Relaxed surfaces of HgMnTeO6 (P312)

Miller indices refer to the conventional cell with roughly a = 5.1 Å, c = 5.0 Å. A slab's termination, or an adsorbate's site, needn't be the most stable one. Unless it was free, the lattice is the bulk crystal's, which may come from another functional.

A (0001) slab with H2O added as an adsorbate (2 H, 8 Hg, 8 Mn, 49 O and 8 Te atoms), relaxed in r2SCAN with the first 22 atoms held:
75
Lattice="5.0758 8.7916 0 -5.0758 8.7916 0 0 0 24.2056" pbc="T T F"
Hg -2.531 4.402 6.628
Hg -2.528 13.192 6.627
O -1.508 2.616 7.185
O 0.476 4.39 7.184
O -1.536 6.194 7.243
O 3.539 6.195 7.243
O -1.508 11.406 7.185
O 0.474 13.181 7.183
O 0.946 1.69 7.277
O -4.056 7.131 7.325
O 1.019 7.132 7.325
O -1.916 8.734 7.343
O 3.16 8.735 7.343
O 0.946 10.481 7.277
Mn 0.009 2.888 8.315
Te -2.562 10.206 8.329
Te 2.514 10.207 8.329
Mn 0.009 11.679 8.315
Te 0.021 5.91 8.38
Mn -2.547 7.363 8.37
Mn 2.529 7.364 8.37
Te 0.02 14.701 8.38
O 1.596 2.816 9.339
O -0.706 4.384 9.312
O 1.6 11.613 9.334
O -0.701 13.174 9.31
O -0.943 1.677 9.384
O -3.428 5.961 9.402
O 1.65 5.959 9.402
O -0.943 10.469 9.382
O -0.955 7.158 9.457
O 4.121 7.157 9.46
O -3.194 8.767 9.467
O 1.885 8.768 9.469
Hg -0.06 8.8 10.844
Hg 5.029 8.808 10.841
Hg -2.514 4.378 10.879
Hg -2.473 13.182 10.865
O 0.656 4.321 12.223
O 0.913 10.406 12.221
O -1.603 11.547 12.229
O 0.641 13.172 12.242
O 0.882 1.547 12.345
O -1.573 2.749 12.256
O -1.581 6.082 12.319
O 3.476 6.072 12.338
O 0.943 7.178 12.33
O -1.898 8.751 12.338
O -4.152 7.194 12.371
O 3.23 8.767 12.421
Te 0.049 5.778 13.318
Te -2.527 10.285 13.348
Te 2.483 10.304 13.308
Mn -0.02 11.718 13.327
Mn 0.007 2.935 13.359
Mn -2.578 7.303 13.35
Mn 2.51 7.269 13.397
Te 0.012 14.575 13.403
O 1.52 2.708 14.403
O -0.628 4.364 14.361
O 1.587 6.048 14.406
O -3.472 6.091 14.43
O -0.925 10.456 14.357
O 1.502 11.518 14.374
O -0.64 13.099 14.376
O 4.027 7.001 14.538
O -0.981 7.088 14.53
O -3.042 8.756 14.498
O 1.93 8.786 14.466
O 4.032 10.583 14.479
Hg 5.053 8.802 15.068
H -1.294 6.589 15.306
Hg 0.551 9.041 15.962
H -1.141 9.951 17.403
O -0.657 9.124 17.515

A (0001) slab with H2O added as an adsorbate (2 H, 8 Hg, 8 Mn, 49 O and 8 Te atoms), relaxed in r2SCAN with the first 22 atoms held:
75
Lattice="5.0758 8.7916 0 -5.0758 8.7916 0 0 0 24.2056" pbc="T T F"
Hg -2.531 4.402 6.628
Hg -2.528 13.192 6.627
O -1.508 2.616 7.185
O 0.476 4.39 7.184
O -1.536 6.194 7.243
O 3.539 6.195 7.243
O -1.508 11.406 7.185
O 0.474 13.181 7.183
O 0.946 1.69 7.277
O -4.056 7.131 7.325
O 1.019 7.132 7.325
O -1.916 8.734 7.343
O 3.16 8.735 7.343
O 0.946 10.481 7.277
Mn 0.009 2.888 8.315
Te -2.562 10.206 8.329
Te 2.514 10.207 8.329
Mn 0.009 11.679 8.315
Te 0.021 5.91 8.38
Mn -2.547 7.363 8.37
Mn 2.529 7.364 8.37
Te 0.02 14.701 8.38
O 1.601 2.822 9.335
O -0.7 4.383 9.311
O 1.598 11.609 9.339
O -0.703 13.175 9.314
O -0.941 1.673 9.382
O -3.428 5.961 9.401
O 1.648 5.965 9.405
O -0.943 10.47 9.384
O -0.958 7.153 9.458
O 4.119 7.154 9.459
O -3.193 8.767 9.468
O 1.883 8.767 9.468
Hg -0.029 8.796 10.829
Hg 5.027 8.794 10.847
Hg -2.497 4.422 10.871
Hg -2.489 13.189 10.875
O 0.928 1.628 12.243
O -1.578 2.783 12.217
O 0.677 4.389 12.258
O -1.575 6.063 12.338
O -4.111 7.185 12.325
O 3.19 8.782 12.345
O 0.879 10.377 12.32
O -1.587 11.574 12.283
O 0.647 13.165 12.254
O 3.484 6.084 12.358
O 0.943 7.223 12.393
O -1.809 8.779 12.369
Mn -0.001 2.955 13.308
Te -2.564 10.284 13.311
Te 2.53 10.318 13.309
Te 0.031 5.81 13.402
Mn -2.546 7.299 13.379
Mn 2.529 7.313 13.397
Mn 0.006 11.773 13.364
Te 0.04 14.622 13.38
O -0.955 1.728 14.357
O 1.511 2.707 14.41
O -0.608 4.32 14.38
O -3.476 6.106 14.434
O -3.092 8.785 14.436
O 1.537 11.535 14.386
O -0.606 13.164 14.393
O 1.6 6.111 14.457
O -1.037 7.014 14.536
O 4.094 7.093 14.512
O 2.076 8.807 14.526
O -1.021 10.594 14.479
Hg -0.002 8.804 15.039
Hg 4.998 8.67 15.498
H 1.099 2.104 15.842
O 0.679 1.613 16.632
H -0.093 2.16 16.834

A (0001) slab with NH3 added as an adsorbate (3 H, 8 Hg, 8 Mn, 1 N, 48 O and 8 Te atoms), relaxed in r2SCAN with the first 22 atoms held:
76
Lattice="5.0758 8.7916 0 -5.0758 8.7916 0 0 0 24.2056" pbc="T T F"
Hg -2.531 4.402 6.628
Hg -2.528 13.192 6.627
O -1.508 2.616 7.185
O 0.476 4.39 7.184
O -1.536 6.194 7.243
O 3.539 6.195 7.243
O -1.508 11.406 7.185
O 0.474 13.181 7.183
O 0.946 1.69 7.277
O -4.056 7.131 7.325
O 1.019 7.132 7.325
O -1.916 8.734 7.343
O 3.16 8.735 7.343
O 0.946 10.481 7.277
Mn 0.009 2.888 8.315
Te -2.562 10.206 8.329
Te 2.514 10.207 8.329
Mn 0.009 11.679 8.315
Te 0.021 5.91 8.38
Mn -2.547 7.363 8.37
Mn 2.529 7.364 8.37
Te 0.02 14.701 8.38
O 1.601 2.823 9.334
O -0.701 4.383 9.31
O 1.597 11.608 9.34
O -0.703 13.175 9.314
O -0.941 1.673 9.381
O -3.427 5.96 9.401
O 1.648 5.964 9.405
O -0.943 10.47 9.384
O -0.958 7.153 9.458
O 4.119 7.154 9.459
O -3.193 8.767 9.469
O 1.882 8.767 9.468
Hg -0.03 8.799 10.828
Hg 5.026 8.793 10.848
Hg -2.494 4.424 10.869
Hg -2.488 13.181 10.877
O 0.93 1.631 12.224
O -1.584 2.783 12.212
O 0.672 4.394 12.249
O -1.577 6.064 12.34
O -4.108 7.174 12.319
O 3.184 8.777 12.339
O 0.876 10.364 12.338
O -1.579 11.565 12.287
O 0.65 13.153 12.26
O 3.486 6.079 12.359
O 0.941 7.226 12.399
O -1.804 8.777 12.377
Mn 0.002 2.953 13.3
Te -2.574 10.282 13.312
Te 2.54 10.318 13.31
Te 0.028 5.806 13.4
Mn -2.551 7.302 13.383
Mn 2.53 7.311 13.393
Mn 0.005 11.765 13.372
Te 0.046 14.614 13.376
O -0.939 1.713 14.344
O 1.512 2.721 14.389
O -0.609 4.316 14.378
O -3.479 6.104 14.44
O -3.117 8.785 14.428
O 1.541 11.526 14.397
O -0.604 13.164 14.399
O 1.598 6.11 14.456
O -1.041 7.009 14.543
O 2.091 8.802 14.533
O -1.034 10.597 14.495
O -0.973 15.887 14.503
Hg 0.005 8.804 14.984
Hg 4.939 8.613 15.581
H 1.015 2.05 15.96
N 0.539 1.502 16.71
H -0.252 2.052 17.028
H -3.903 10.118 17.479

A (0001) slab (8 Hg, 8 Mn, 48 O and 8 Te atoms), relaxed in r2SCAN with the first 22 atoms held:
72
Lattice="5.0758 8.7916 0 -5.0758 8.7916 0 0 0 24.2056" pbc="T T F"
Hg -2.531 4.402 6.628
Hg -2.528 13.192 6.627
O -1.508 2.616 7.185
O 0.476 4.39 7.184
O -1.536 6.194 7.243
O 3.539 6.195 7.243
O -1.508 11.406 7.185
O 0.474 13.181 7.183
O 0.946 1.69 7.277
O -4.056 7.131 7.325
O 1.019 7.132 7.325
O -1.916 8.734 7.343
O 3.16 8.735 7.343
O 0.946 10.481 7.277
Mn 0.009 2.888 8.315
Te -2.562 10.206 8.329
Te 2.514 10.207 8.329
Mn 0.009 11.679 8.315
Te 0.021 5.91 8.38
Mn -2.547 7.363 8.37
Mn 2.529 7.364 8.37
Te 0.02 14.701 8.38
O 1.599 2.819 9.338
O -0.703 4.383 9.311
O 1.599 11.611 9.338
O -0.704 13.174 9.311
O -0.942 1.677 9.383
O -3.43 5.962 9.403
O 1.647 5.963 9.404
O -0.942 10.468 9.383
O -0.957 7.155 9.458
O 4.119 7.155 9.458
O -3.19 8.767 9.469
O 1.886 8.768 9.469
Hg -0.052 8.791 10.834
Hg 5.024 8.791 10.835
Hg -2.495 4.397 10.874
Hg -2.495 13.188 10.875
O -1.59 2.757 12.25
O 0.642 4.369 12.239
O 0.642 13.161 12.239
O 0.881 1.564 12.306
O -1.605 6.07 12.326
O 3.471 6.07 12.326
O 0.881 10.355 12.306
O -1.59 11.548 12.25
O -4.146 7.212 12.371
O 0.93 7.213 12.37
O -1.844 8.776 12.398
O 3.231 8.776 12.398
Mn -0.001 2.965 13.339
Te -2.568 10.303 13.328
Te 2.508 10.303 13.328
Mn -0.001 11.756 13.339
Te 0.015 5.809 13.379
Mn -2.557 7.281 13.395
Mn 2.519 7.281 13.394
Te 0.015 14.6 13.38
O 1.509 2.733 14.383
O -0.631 4.337 14.366
O -3.493 6.083 14.433
O 1.583 6.084 14.432
O 1.509 11.525 14.383
O -0.631 13.128 14.366
O -1.01 1.796 14.464
O -1.039 7.009 14.524
O 4.036 7.008 14.525
O -3.023 8.784 14.526
O 2.055 8.784 14.526
O -1.01 10.587 14.465
Hg -0.016 8.794 15.081
Hg 5.058 8.794 15.081
